Relaxed surfaces of CaPd3Si2 (C2/m)

Miller indices refer to the conventional cell with roughly a = 16.3 Å, b = 4.0 Å, c = 10.0 Å, beta = 108.0°. A slab's termination, or an adsorbate's site, needn't be the most stable one. Unless it was free, the lattice is the bulk crystal's, which may come from another functional.

A (11-3) slab (15 Ca, 45 Pd and 30 Si atoms), relaxed in r2SCAN:
90
Lattice="8.3276 0 0 2.522 14.3594 0 0 0 26.6258" pbc="T T F"
Si 2.088 10.055 7.508
Si 5.777 5.433 7.982
Ca 3.029 7.041 7.976
Pd 2.261 1.882 8.089
Si 1.692 4.203 8.141
Pd 6.365 0.016 8.175
Ca 7.358 2.85 8.215
Pd 8.556 11.435 8.159
Pd 2.823 12.26 8.165
Pd 8.715 8.66 8.339
Pd 4.317 9.899 8.301
Pd 8.176 5.829 8.369
Ca 5.819 13.037 8.365
Pd 6.069 7.678 8.459
Si 0.61 0.227 8.653
Si 4.593 1.625 8.755
Pd 4.013 4.089 8.789
Si 6.746 10.105 8.843
Si 9.525 12.925 9.89
Si 9.172 7.206 10.242
Si 4.694 8.409 10.226
Pd 1.429 4.768 10.456
Pd 5.051 0.089 10.64
Ca 2.096 10.007 10.583
Pd 7.724 0.919 10.653
Pd 5.555 2.931 10.738
Pd 3.526 12.998 10.748
Pd 7.33 8.822 10.834
Pd 7.745 11.635 10.828
Ca 6.505 5.875 10.923
Pd 5.156 10.667 10.881
Ca 2.355 1.652 10.979
Si 8.104 3.203 11.347
Si 3.707 4.537 11.309
Pd 3.046 7.014 11.309
Si 5.828 13.087 11.501
Si 6.069 1.486 12.537
Si 3.784 11.348 12.711
Pd 8.855 7.577 12.787
Si 8.217 10.062 12.803
Ca 9.517 12.934 13.024
Pd 4.144 2.983 13.25
Pd 6.773 3.875 13.228
Pd 8.386 1.569 13.313
Pd 4.558 5.806 13.285
Ca 5.483 8.748 13.313
Pd 6.407 11.69 13.341
Pd 4.299 0.154 13.376
Pd 4.193 13.621 13.397
Ca 1.449 4.562 13.602
Si 2.748 7.435 13.823
Pd 2.11 9.92 13.839
Si 7.182 6.148 13.915
Si 2.375 1.652 14.089
Si 5.138 4.409 15.125
Pd 7.92 10.482 15.317
Si 7.259 12.96 15.317
Si 2.862 14.294 15.279
Ca 6.089 1.485 15.646
Pd 5.81 6.829 15.745
Ca 4.461 11.622 15.703
Pd 3.221 5.862 15.798
Pd 3.636 8.675 15.792
Pd 2.889 0.206 15.888
Pd 7.44 4.499 15.878
Pd 0.72 2.218 15.972
Pd 3.392 3.048 15.986
Ca 8.869 7.489 16.042
Pd 9.537 12.729 16.17
Si 6.272 9.088 16.399
Si 10.121 10.291 16.383
Si 1.441 4.571 16.736
Si 4.22 7.391 17.782
Pd 6.953 13.407 17.837
Si 3.851 1.512 17.871
Si 7.834 2.91 17.973
Pd 4.897 9.818 18.167
Ca 5.147 4.459 18.261
Pd 6.648 7.597 18.325
Pd 2.251 8.837 18.287
Pd 2.79 11.667 18.257
Ca 1.086 0.287 18.411
Pd 6.182 1.255 18.536
Pd 2.079 3.121 18.451
Pd 8.142 5.237 18.461
Pd 2.41 6.062 18.466
Si 9.273 13.293 18.485
Ca 7.936 10.456 18.649
Si 5.189 12.063 18.644
Si 8.878 7.441 19.118

A (100) slab (6 Ca, 18 Pd and 12 Si atoms), relaxed in r2SCAN with the first 12 atoms held:
36
Lattice="3.974 0 0 0 9.8874 0 0 0 29.0852" pbc="T T F"
Pd 1.987 5.301 12.433
Si 1.987 2.79 12.756
Pd 0 1.225 13.068
Ca 1.987 8.603 13.39
Si 0 6.231 13.694
Pd 0 3.858 13.882
Si 0 0.095 15.238
Pd 1.987 5.535 15.203
Ca 1.987 2.494 15.803
Pd 0 7.438 15.803
Si 0 4.892 16.367
Pd 1.987 9.34 16.403
Pd 0 2.85 7.681
Si 1.987 7.341 7.782
Ca 0 9.761 8.061
Pd 1.987 4.725 8.245
Si 1.987 2.258 8.694
Pd 0 6.591 8.694
Pd 1.987 8.516 10.079
Si 1.987 6.109 10.204
Ca 0 3.718 10.511
Pd 1.987 1.242 10.887
Si 0 9.587 11.187
Pd 0 7.058 11.452
Pd 0 1.059 17.691
Si 0 8.585 18.002
Ca 1.987 6.22 18.3
Pd 0 3.712 18.441
Si 1.987 2.087 18.747
Pd 1.987 9.502 19.185
Pd 0 7.9 20.348
Pd 1.987 3.672 20.475
Si 0 5.092 20.62
Ca 0 1.318 21.061
Pd 1.987 6.26 21.318
Si 1.987 8.672 21.439

A (201) slab (12 Ca, 36 Pd and 24 Si atoms), relaxed in r2SCAN:
72
Lattice="7.948 0 0 -1.987 14.5765 0 0 0 25.5672" pbc="T T F"
Ca -0.001 3.922 7.729
Ca 3.974 3.952 7.745
Ca 3.972 8.355 7.755
Pd 0.002 0.612 8.379
Pd 3.971 0.59 8.374
Si 1.966 6.138 8.451
Si 5.981 6.139 8.451
Si 1.996 1.933 8.74
Si 5.951 1.93 8.724
Pd 2.011 10.971 9.678
Pd 5.937 10.97 9.681
Pd 0 6.055 9.809
Pd 3.974 6.109 9.823
Pd 1.96 8.249 9.883
Pd 5.988 8.243 9.881
Pd 1.996 4.117 10.117
Pd 5.951 4.112 10.116
Si 1.986 13.33 10.069
Si 5.962 13.332 10.062
Si -0.001 9.747 10.253
Pd 1.985 0.189 10.384
Pd 5.963 0.193 10.374
Si 3.975 9.797 10.399
Pd 0.004 2.263 10.623
Pd 3.97 2.253 10.617
Pd 0 12.165 11.234
Si 1.981 6.306 11.297
Si 5.966 6.293 11.295
Pd 3.973 12.199 11.272
Si 1.988 2.273 11.909
Si 5.96 2.276 11.892
Pd -0.003 7.838 11.931
Pd 3.977 7.864 11.936
Ca 3.976 0 12.785
Ca 7.946 0 12.782
Ca 0.016 4.448 12.802
Ca 3.959 4.451 12.797
Ca 1.971 10.128 12.765
Ca 5.976 10.126 12.77
Pd 1.99 6.738 13.636
Pd 5.958 6.712 13.631
Si -0.001 12.303 13.658
Si 3.975 12.301 13.676
Pd 1.987 2.411 14.334
Pd 5.962 2.378 14.295
Si 0.006 8.271 14.271
Si 3.969 8.283 14.272
Pd 1.983 12.314 14.944
Pd 5.965 12.324 14.951
Si 5.96 4.78 15.168
Pd 0.002 14.387 15.183
Pd 3.972 14.383 15.193
Si 1.988 4.83 15.314
Si 0.001 1.246 15.498
Si 3.973 1.245 15.506
Pd -0.009 10.46 15.451
Pd 3.984 10.465 15.451
Pd 0.027 6.328 15.684
Pd 3.947 6.333 15.686
Pd 5.961 8.468 15.744
Pd 1.987 8.522 15.758
Pd -0.024 3.605 15.889
Pd 3.998 3.606 15.887
Si -0.009 12.644 16.828
Si 3.984 12.646 16.844
Si 0.021 8.439 17.116
Si 3.954 8.437 17.116
Pd 1.985 13.964 17.188
Pd 5.964 13.987 17.193
Ca 5.963 6.221 17.813
Ca 5.961 10.624 17.822
Ca 1.988 10.654 17.838

A (001) slab (12 Ca, 36 Pd and 24 Si atoms), relaxed in r2SCAN with the first 40 atoms held:
72
Lattice="7.948 0 0 -1.987 8.087 0 0 0 33.8311" pbc="T T F"
Pd 1.987 5.747 11.985
Pd 5.961 5.747 11.985
Pd 0 0.367 12.616
Pd 3.974 0.367 12.616
Ca 0 3.461 12.844
Ca 3.974 3.461 12.844
Si 1.987 1.277 13.587
Si 5.961 1.277 13.587
Pd 0 6.681 13.804
Pd 3.974 6.681 13.804
Si 1.987 5.28 14.473
Si 5.961 5.28 14.473
Pd 1.987 2.993 15.33
Pd 5.961 2.993 15.33
Ca 0 0 15.694
Ca 3.974 0 15.694
Pd 0 5.094 16.058
Pd 3.974 5.094 16.058
Si 0 2.807 16.916
Si 3.974 2.807 16.916
Pd 1.987 1.406 17.584
Pd 5.961 1.406 17.584
Si 0 6.81 17.802
Si 3.974 6.81 17.802
Ca 1.987 4.626 18.545
Ca 5.961 4.626 18.545
Pd 1.987 7.72 18.772
Pd 5.961 7.72 18.772
Pd 0 2.34 19.404
Pd 3.974 2.34 19.404
Si 1.987 0.853 19.9
Si 5.961 0.853 19.9
Pd 0 6.563 20.397
Pd 3.974 6.563 20.397
Si 0 4.185 20.894
Si 3.974 4.185 20.894
Pd 1.987 2.698 21.39
Pd 5.961 2.698 21.39
Pd 1.987 5.405 22.022
Pd 5.961 5.405 22.022
Si 3.971 5.276 7.589
Pd 1.91 4.375 8.175
Pd 6.037 4.377 8.172
Si 1.952 1.927 8.42
Si 5.995 1.934 8.42
Ca 5.958 7.631 9.102
Ca 1.996 7.665 9.11
Pd 3.972 2.693 9.28
Pd 0.001 2.631 9.458
Pd -0.001 5.344 10.033
Pd 3.972 5.373 10.001
Si 1.983 3.898 10.482
Si 5.963 3.903 10.484
Pd 2.031 1.511 10.996
Pd 5.917 1.518 10.993
Si 0.002 7.219 11.468
Si 3.973 7.248 11.49
Ca 0.013 0.424 22.229
Ca 3.963 0.422 22.228
Si -0.02 6.293 23.008
Si 3.992 6.269 23.009
Pd 3.953 3.743 23.267
Pd 0.027 3.765 23.266
Si 5.967 2.224 23.857
Si 1.983 2.366 23.958
Pd 4.055 7.909 24.68
Pd -0.071 7.958 24.67
Pd 3.993 1.705 25.052
Ca 5.968 4.988 25.113
Ca 1.971 5.543 25.074
Pd -0.024 1.892 25.217
Si 5.972 7.787 25.993
